Relaxed structures: RbBe4P3

In RbBe4P3, a fraction x of the P atoms was replaced by As. Every composition used one cell of 16 atoms with 6 of these sites, and the atoms and the lattice relaxed.

RbBe4P3 (C2/m), relaxed in PBEsol (GPAW):
{"group": "C2/m", "cell": {"a": 6.333, "b": 3.658, "c": 11.191, "beta": 100.89}, "sites": [["Be", "4i", 0.0746, 0.5, 0.7237], ["Be", "4i", 0.194, 0, 0.5818], ["P", "2d", 0, 0.5, 0.5], ["P", "4i", 0.243, 0.5, 0.2291], ["Rb", "2a", 0, 0, 0]]}

RbBe4P3 (C2/m), relaxed in r2SCAN (VASP):
{"group": "C2/m", "cell": {"a": 6.361, "b": 3.673, "c": 11.316, "beta": 100.81}, "sites": [["Be", "4i", 0.0753, 0.5, 0.7258], ["Be", "4i", 0.1938, 0, 0.5814], ["P", "2d", 0, 0.5, 0.5], ["P", "4i", 0.2439, 0.5, 0.2318], ["Rb", "2a", 0, 0, 0]]}

Rb2Be8AsP5 (P2/m), relaxed in r2SCAN (VASP):
{"group": "P2/m", "cell": {"a": 6.404, "b": 3.697, "c": 11.392, "beta": 100.78}, "sites": [["As", "1f", 0, 0.5, 0.5], ["Be", "2m", 0.2021, 0, 0.5844], ["Be", "2m", 0.4232, 0, 0.2701], ["Be", "2n", 0.0771, 0.5, 0.7304], ["Be", "2n", 0.3122, 0.5, 0.4167], ["P", "1g", 0.5, 0, 0.5], ["P", "2m", 0.2575, 0, 0.7703], ["P", "2n", 0.244, 0.5, 0.2307], ["Rb", "1a", 0, 0, 0], ["Rb", "1e", 0.5, 0.5, 0]]}

RbBe4As2P (C2/m), relaxed in PBEsol (GPAW):
{"group": "C2/m", "cell": {"a": 6.449, "b": 3.765, "c": 11.382, "beta": 101.2}, "sites": [["As", "4i", 0.2425, 0.5, 0.228], ["Be", "4i", 0.0727, 0.5, 0.7142], ["Be", "4i", 0.1913, 0, 0.5781], ["P", "2d", 0, 0.5, 0.5], ["Rb", "2a", 0, 0, 0]]}

RbBe4As2P (C2/m), relaxed in r2SCAN (VASP):
{"group": "C2/m", "cell": {"a": 6.52, "b": 3.765, "c": 11.5, "beta": 100.9}, "sites": [["As", "4i", 0.2434, 0.5, 0.2301], ["Be", "4i", 0.0727, 0.5, 0.718], ["Be", "4i", 0.1929, 0, 0.5787], ["P", "2d", 0, 0.5, 0.5], ["Rb", "2a", 0, 0, 0]]}

Rb2Be8As5P (P2/m), relaxed in r2SCAN (VASP):
{"group": "P2/m", "cell": {"a": 6.565, "b": 3.79, "c": 11.572, "beta": 100.88}, "sites": [["As", "1g", 0.5, 0, 0.5], ["As", "2m", 0.2565, 0, 0.7709], ["As", "2n", 0.2419, 0.5, 0.2281], ["Be", "2m", 0.1871, 0, 0.5805], ["Be", "2m", 0.4251, 0, 0.2762], ["Be", "2n", 0.0742, 0.5, 0.7219], ["Be", "2n", 0.299, 0.5, 0.4186], ["P", "1f", 0, 0.5, 0.5], ["Rb", "1a", 0, 0, 0], ["Rb", "1e", 0.5, 0.5, 0]]}

RbBe4As3 (C2/m), relaxed in PBEsol (GPAW):
{"group": "C2/m", "cell": {"a": 6.577, "b": 3.799, "c": 11.531, "beta": 100.99}, "sites": [["As", "2d", 0, 0.5, 0.5], ["As", "4i", 0.2415, 0.5, 0.2244], ["Be", "4i", 0.0749, 0.5, 0.7246], ["Be", "4i", 0.1947, 0, 0.584], ["Rb", "2a", 0, 0, 0]]}

RbBe4As3 (C2/m), relaxed in r2SCAN (VASP):
{"group": "C2/m", "cell": {"a": 6.607, "b": 3.816, "c": 11.649, "beta": 100.91}, "sites": [["As", "2d", 0, 0.5, 0.5], ["As", "4i", 0.2424, 0.5, 0.227], ["Be", "4i", 0.0758, 0.5, 0.7273], ["Be", "4i", 0.1945, 0, 0.5833], ["Rb", "2a", 0, 0, 0]]}
